Relaxed point defects in ZnMg3O4 (Pm-3m)

Each is one defect in a periodic cell, named by the atoms that it adds and removes. Nearby atoms may have rearranged, and its site needn't be the most stable one. Unless it was free, the lattice is the bulk crystal's, which may come from another functional.

F in place of one O atom (FMg36O47Zn12, charge -1), loosely relaxed in r2SCAN:
96
Lattice="4.2227 8.4455 4.2227 4.2227 4.2227 -8.4455 -4.2227 8.4455 -4.2227" pbc="T T T"
O 0.013 12.669 -10.575
Mg 2.106 12.665 -10.469
O 2.103 8.448 -8.452
O 4.214 10.563 -8.451
O 2.118 16.888 -8.451
Zn 4.213 8.455 -8.446
O -0.005 10.559 -8.449
Mg 2.105 10.551 -8.439
Zn -0.009 12.667 -8.44
O 2.108 12.666 -8.43
Zn 4.222 12.666 -8.443
Mg 2.109 14.782 -8.438
O 2.097 6.336 -6.335
Mg 4.214 6.332 -6.34
O -0.027 8.446 -6.319
Mg 2.121 8.445 -6.347
O 4.225 8.444 -6.336
Mg 6.333 8.454 -6.332
O -2.12 10.538 -6.316
O 2.1 10.549 -6.328
Mg -0.009 10.555 -6.335
Mg 4.214 10.559 -6.337
O 6.325 10.564 -6.332
O -0.008 12.666 -6.331
Mg 2.106 12.665 -6.334
O 4.213 12.669 -6.338
Mg 6.314 12.669 -6.345
O 2.103 14.778 -6.335
Mg 4.211 14.779 -6.337
O 6.324 14.772 -6.332
Mg 2.109 16.891 -6.34
O 4.222 16.893 -6.344
Mg 4.211 19.004 -6.34
O 2.105 4.22 -4.222
Mg 2.121 6.325 -4.227
O 4.226 6.334 -4.23
O -0.024 6.354 -4.226
F -2.106 8.44 -4.227
Zn 0.13 8.444 -4.226
O 2.155 8.444 -4.227
Zn 4.244 8.445 -4.225
O -0.028 10.533 -4.224
Mg 6.318 10.544 -4.224
Mg 2.119 10.565 -4.225
O 4.216 10.554 -4.225
Mg -2.115 10.652 -4.226
Zn 0 12.679 -4.226
O 2.103 12.671 -4.224
Zn 4.206 12.669 -4.225
O 6.288 12.67 -4.219
Zn 8.297 12.671 -4.223
O -0.003 14.786 -4.22
Mg 2.105 14.778 -4.233
O 4.208 14.786 -4.222
Mg 6.312 14.796 -4.223
O 2.106 16.893 -4.245
Zn 4.217 16.895 -4.233
Mg 2.105 16.891 -2.205
O -0.004 4.221 -2.113
Mg 2.106 4.234 -2.119
Mg -0.009 6.334 -2.117
O 2.102 6.343 -2.121
Mg 4.219 6.335 -2.114
O -2.121 6.351 -2.134
O -0.025 8.444 -2.135
Mg 2.119 8.445 -2.105
O 4.22 8.446 -2.116
O -2.12 10.534 -2.135
O 2.097 10.548 -2.119
Mg -0.01 10.554 -2.115
Mg 4.212 10.557 -2.113
O 6.325 10.563 -2.119
O -0.004 12.668 -2.116
Mg 2.105 12.658 -2.122
O 4.21 12.671 -2.108
Mg 6.314 12.67 -2.097
Mg -0.013 14.784 -2.109
O 2.098 14.798 -2.093
Mg 4.206 14.781 -2.112
O 0.013 2.095 -0.002
O 2.107 4.246 -0.003
Mg 2.105 6.341 -0.003
O 2.105 8.445 -0.001
Zn 4.213 8.442 -0.01
O -0.007 10.547 -0.007
Mg 2.106 10.55 -0.003
O 4.221 10.549 0.001
Mg 6.331 10.56 -0.011
O 2.109 12.646 -0.008
Zn -0.005 12.653 -0.005
Zn 4.223 12.656 -0.001
Mg 2.105 14.688 -0.003
O 0.014 14.795 -0.002
O 4.234 8.447 2.122
Mg 4.213 10.553 2.111
Mg 2.108 12.657 2.109

F in place of one O atom (FMg78O103Zn26, charge +1), relaxed in r2SCAN:
208
Lattice="12.6682 4.2227 0 0 12.6682 -4.2227 4.2227 0 12.6682" pbc="T T T"
Mg 0.001 6.334 -2.111
Mg 2.112 8.437 -2.105
Mg 6.334 8.446 -2.111
O 4.218 8.454 -2.121
O 2.112 10.581 -2.134
Mg 4.224 10.559 -2.114
O 6.333 10.562 -2.118
Mg 8.452 10.556 -2.111
O 10.563 10.556 -2.111
O 4.201 12.67 -2.146
Mg 6.354 12.668 -2.102
O 8.455 12.669 -2.11
Mg 10.562 12.668 -2.108
O 12.675 12.676 -2.12
Mg 8.446 14.78 -2.111
O 10.562 14.786 -2.117
Mg 12.669 14.782 -2.112
Mg 2.111 12.669 -2.02
O 4.2 2.08 -0.001
Mg 6.35 2.121 0
Mg 2.111 2.203 0.001
O 2.11 4.236 0.001
Zn 4.23 4.237 -0.003
O 6.325 4.22 -0.001
Zn 8.427 4.228 0
O 10.514 4.225 0.001
Zn 12.521 4.222 0
Mg 2.111 6.342 0.002
O 4.22 6.341 -0.001
Mg 6.33 6.341 -0.001
O 8.437 6.338 0.002
Mg 10.538 6.346 0.001
O 12.69 6.301 0.002
Zn 4.225 8.45 0
Zn 8.445 8.449 0.002
O 10.563 8.442 0.002
O 2.111 8.453 -0.004
O 6.33 8.45 -0.003
Zn 12.658 8.456 0.005
Mg 2.111 10.553 0.012
O 4.218 10.567 -0.007
Mg 6.335 10.556 -0.002
O 8.447 10.557 -0.002
Mg 10.558 10.559 0.001
O 12.669 10.561 0
O 2.109 12.67 0.012
Zn 4.234 12.672 0.01
O 6.331 12.668 -0.007
Zn 8.453 12.668 0.001
O 10.564 12.671 -0.002
Zn 12.668 12.67 0.001
O 8.446 14.78 -0.005
Mg 10.556 14.779 0
O 12.672 14.789 -0.005
O 2.11 2.09 2.089
Mg 4.222 2.112 2.109
O 6.33 2.106 2.105
Mg 2.111 4.235 2.12
O 4.216 4.219 2.103
Mg 6.329 4.224 2.113
O 8.437 4.223 2.112
Mg 10.537 4.224 2.123
O 12.689 4.224 2.077
O 2.11 6.339 2.112
Mg 4.221 6.34 2.112
O 6.33 6.336 2.111
Mg 8.439 6.336 2.113
O 10.558 6.33 2.107
Mg 12.667 6.334 2.111
Mg 2.112 8.448 2.115
Mg 6.333 8.447 2.109
O 8.446 8.446 2.112
Mg 10.556 8.447 2.114
O 12.672 8.44 2.106
O 4.223 8.452 2.112
O 2.112 10.559 2.116
Mg 4.223 10.559 2.111
O 6.334 10.558 2.108
Mg 8.446 10.556 2.109
O 10.557 10.556 2.112
Mg 12.668 10.561 2.113
O 4.223 12.669 2.112
Mg 6.336 12.668 2.106
O 8.446 12.667 2.107
Mg 10.559 12.669 2.11
O 12.669 12.672 2.112
Mg 8.446 14.778 2.107
O 10.556 14.78 2.111
Mg 12.667 14.781 2.115
Mg 2.11 2.118 4.234
O 4.218 2.104 4.215
Mg 6.334 2.113 4.22
O 2.111 4.218 4.219
Zn 4.222 4.224 4.223
O 6.328 4.22 4.219
Zn 8.439 4.224 4.22
O 10.559 4.223 4.218
Zn 12.654 4.223 4.231
Mg 2.112 6.337 4.224
O 4.222 6.335 4.222
Mg 6.332 6.332 4.221
O 8.445 6.335 4.223
Mg 10.554 6.335 4.224
O 12.671 6.326 4.217
O 6.334 8.45 4.227
Zn 8.447 8.444 4.222
O 10.557 8.445 4.223
Zn 12.666 8.441 4.224
Zn 4.223 8.451 4.221
Mg 6.335 10.55 4.212
O 4.228 10.566 4.23
O 8.443 10.563 4.228
Mg 10.559 10.555 4.222
O 12.668 10.555 4.222
Zn 4.215 12.668 4.214
O 6.336 12.667 4.211
Zn 8.458 12.666 4.214
O 10.554 12.667 4.227
Zn 12.674 12.668 4.22
O 14.785 12.672 4.226
Mg 10.556 14.78 4.222
O 12.667 14.779 4.227
Mg 14.779 14.78 4.224
Mg 6.334 12.668 6.244
Mg 4.222 2.111 6.334
O 6.333 2.11 6.33
O 4.223 4.218 6.334
Mg 6.333 4.221 6.33
O 8.444 4.219 6.332
Mg 10.554 4.222 6.335
O 12.666 4.224 6.338
Mg 14.777 4.223 6.34
Mg 4.224 6.33 6.333
O 6.335 6.33 6.333
Mg 8.445 6.33 6.333
O 10.556 6.334 6.333
Mg 12.667 6.334 6.338
O 14.78 6.333 6.338
Mg 6.335 8.434 6.326
O 8.442 8.45 6.341
Mg 10.558 8.444 6.333
O 12.668 8.444 6.333
Mg 14.78 8.444 6.336
O 4.229 8.451 6.34
Mg 4.223 10.558 6.336
Mg 8.448 10.557 6.335
O 10.556 10.561 6.339
Mg 12.675 10.555 6.332
O 14.784 10.556 6.334
Mg 10.577 12.667 6.323
O 12.677 12.669 6.332
Mg 14.784 12.667 6.33
O 10.552 14.774 6.339
Mg 12.668 14.78 6.334
O 14.784 14.785 6.34
O 6.335 10.579 6.356
O 4.244 12.668 6.369
O 8.425 12.667 6.368
Mg 6.334 2.116 8.434
Zn 4.221 4.221 8.446
O 6.334 4.216 8.449
Zn 8.446 4.22 8.443
O 10.55 4.22 8.447
Zn 12.661 4.221 8.444
O 4.225 6.329 8.446
Mg 6.334 6.327 8.444
O 8.444 6.329 8.446
Mg 10.556 6.332 8.446
O 12.667 6.334 8.448
Mg 14.778 6.335 8.447
Zn 4.218 8.435 8.442
O 6.335 8.433 8.444
Zn 8.454 8.433 8.443
O 10.553 8.449 8.445
Zn 12.673 8.443 8.446
O 14.784 8.441 8.449
Mg 6.335 10.467 8.445
Mg 10.577 10.545 8.445
O 4.246 10.591 8.446
O 8.425 10.59 8.444
O 12.678 10.554 8.445
Mg 14.784 10.551 8.446
F 6.334 12.668 8.445
Zn 8.593 12.671 8.445
O 10.601 12.667 8.445
Zn 12.692 12.665 8.446
O 14.791 12.672 8.445
O 12.669 14.78 8.445
Mg 14.764 14.771 8.445
O 4.227 2.103 8.453
O 8.441 2.102 8.45
O 14.783 4.223 8.452
Mg 14.759 4.224 10.546
Mg 4.221 2.11 10.56
O 6.333 2.088 10.58
Mg 8.445 2.109 10.557
O 4.227 4.215 10.567
Mg 6.333 4.232 10.551
O 8.439 4.216 10.564
Mg 10.552 4.223 10.553
O 12.659 4.223 10.555
O 6.334 6.334 10.557
Mg 8.444 6.335 10.556
O 10.551 6.335 10.557
Mg 12.662 6.336 10.558
O 14.781 6.329 10.564
O 12.669 8.446 10.558
Mg 14.78 8.445 10.557

F in place of one O atom (FMg36O47Zn12, charge +1), relaxed in HSE06:
96
Lattice="4.2227 8.4455 4.2227 4.2227 4.2227 -8.4455 -4.2227 8.4455 -4.2227" pbc="T T T"
O 0.021 12.665 -10.589
Mg 2.112 12.671 -10.465
O 2.112 8.444 -8.45
O 2.12 16.888 -8.457
O 0.001 10.556 -8.449
Mg 2.111 10.551 -8.435
Zn -0.002 12.664 -8.436
O 2.109 12.663 -8.432
Mg 2.115 14.779 -8.44
O 2.111 6.335 -6.337
Mg 4.227 6.331 -6.339
O -0.015 8.445 -6.308
Mg 2.133 8.444 -6.347
O 4.236 8.44 -6.35
O -2.112 10.535 -6.316
O 2.106 10.549 -6.328
Mg -0.001 10.556 -6.333
Mg 4.221 10.557 -6.335
O -0.004 12.666 -6.326
Mg 2.111 12.667 -6.332
O 4.218 12.666 -6.336
Mg 6.319 12.675 -6.348
Mg 0.006 14.782 -6.335
O 2.112 14.78 -6.336
Mg 4.219 14.775 -6.337
O 6.333 14.779 -6.328
Mg 2.115 16.894 -6.34
O 4.23 16.891 -6.347
Mg 4.223 19 -6.341
O 2.113 4.224 -4.225
Mg 2.133 6.325 -4.228
O 4.235 6.32 -4.231
O -0.017 6.361 -4.226
F -2.11 8.44 -4.228
Zn 0.146 8.444 -4.226
O 2.153 8.441 -4.229
Zn 4.239 8.443 -4.226
O -0.02 10.525 -4.224
Mg 6.321 10.546 -4.227
Mg 2.13 10.564 -4.224
O 4.226 10.557 -4.225
Mg -2.109 10.65 -4.227
Zn 0.006 12.682 -4.223
O 2.105 12.667 -4.215
Zn 4.209 12.672 -4.224
O 6.296 12.67 -4.224
Zn 8.304 12.668 -4.225
O 0.005 14.792 -4.219
Mg 2.111 14.777 -4.232
O 4.214 14.793 -4.22
Mg 6.315 14.787 -4.224
O 2.115 16.895 -4.239
Zn 4.227 16.894 -4.236
Mg 2.115 16.891 -2.204
O 0.003 4.222 -2.113
Mg 2.114 4.231 -2.118
Mg 0.001 6.337 -2.117
O 2.112 6.337 -2.122
O -2.111 6.359 -2.132
O -0.021 8.442 -2.147
Mg 2.13 8.443 -2.106
O 4.232 8.444 -2.114
O -2.11 10.538 -2.139
O 2.108 10.548 -2.118
Mg 0 10.551 -2.115
Mg 4.223 10.553 -2.116
O 6.338 10.566 -2.121
O 0.002 12.666 -2.114
Mg 2.111 12.658 -2.113
O 4.214 12.67 -2.102
Mg 6.316 12.671 -2.105
Mg -0.003 14.782 -2.112
O 2.107 14.803 -2.089
Mg 4.217 14.779 -2.113
O 0.021 2.082 -0.004
Zn -0.002 4.235 -0.004
O 2.113 4.239 -0.005
O -0.004 6.343 -0.008
Mg 2.114 6.337 -0.003
Zn 0.005 8.445 0.006
O 2.111 8.444 -0.005
Zn 4.218 8.447 -0.01
O -0.002 10.545 -0.008
O 4.23 10.547 0.001
Mg 2.114 10.551 0
Mg 6.337 10.562 -0.013
O 2.11 12.649 -0.001
Zn -0.004 12.657 -0.004
Zn 4.225 12.656 -0.001
Mg 2.114 14.684 0
O 0.024 14.812 -0.004
Mg 2.116 4.239 2.109
O 2.111 6.348 2.112
O 4.248 8.447 2.141
Mg 4.22 10.554 2.108
Mg 2.113 12.663 2.11
